Relaxed surfaces of Mg2PtSi (P63/mmc)

Miller indices refer to the conventional cell with roughly a = 4.2 Å, c = 8.5 Å. A slab's termination, or an adsorbate's site, needn't be the most stable one. Unless it was free, the lattice is the bulk crystal's, which may come from another functional.

A (11-20) slab (16 Mg, 8 Pt and 8 Si atoms), relaxed in RPBE:
32
Lattice="7.5113 0 0 0 8.6528 0 0 0 20.8249" pbc="T T F"
Mg 1.354 0.666 6.92
Mg 1.354 3.66 6.92
Mg 6.157 4.992 6.92
Mg 6.157 7.987 6.92
Si 3.896 2.163 7.21
Si 3.615 6.49 7.21
Pt 6.354 2.163 7.333
Pt 1.158 6.49 7.333
Mg 5.059 0.689 9.298
Si 0.15 2.163 9.305
Mg 5.059 3.637 9.298
Mg 2.452 5.016 9.298
Si 7.362 6.49 9.305
Mg 2.452 7.963 9.298
Pt 2.613 2.163 9.416
Pt 4.898 6.49 9.416
Pt 6.369 2.163 11.409
Pt 1.142 6.49 11.409
Mg 1.304 0.689 11.527
Si 3.905 2.163 11.52
Mg 1.304 3.637 11.527
Mg 6.208 5.016 11.527
Si 3.606 6.49 11.52
Mg 6.208 7.963 11.527
Pt 2.598 2.163 13.491
Pt 4.913 6.49 13.491
Si 0.14 2.163 13.615
Si 7.371 6.49 13.615
Mg 5.11 0.666 13.905
Mg 5.11 3.66 13.905
Mg 2.402 4.992 13.905
Mg 2.402 7.987 13.905

A (11-20) slab with H added as an adsorbate (1 H, 16 Mg, 8 Pt and 8 Si atoms), relaxed in RPBE with the first 16 atoms held:
33
Lattice="7.5113 0 0 0 8.6528 0 0 0 20.8249" pbc="T T F"
Mg 1.354 0.666 5.67
Mg 1.354 3.66 5.67
Mg 6.157 4.992 5.67
Mg 6.157 7.987 5.67
Si 3.896 2.163 5.96
Si 3.615 6.49 5.96
Pt 6.354 2.163 6.083
Pt 1.158 6.49 6.083
Mg 5.059 0.689 8.048
Mg 5.059 3.637 8.048
Mg 2.452 5.016 8.048
Mg 2.452 7.963 8.048
Si 0.15 2.163 8.055
Si 7.362 6.49 8.055
Pt 2.613 2.163 8.166
Pt 4.898 6.49 8.166
Pt 6.369 2.161 10.225
Pt 1.158 6.487 10.158
Mg 1.336 0.693 10.29
Si 3.898 2.164 10.26
Mg 1.326 3.632 10.305
Mg 6.231 5.023 10.25
Si 3.616 6.495 10.273
Mg 6.24 7.957 10.256
Pt 4.928 6.482 12.243
Pt 2.652 2.159 12.34
Si 0.218 2.141 12.4
Si 7.382 6.482 12.37
Mg 5.192 0.617 12.612
Mg 5.223 3.692 12.613
Mg 2.444 5.006 12.665
Mg 2.397 7.963 12.668
H 4.015 2.162 13.461
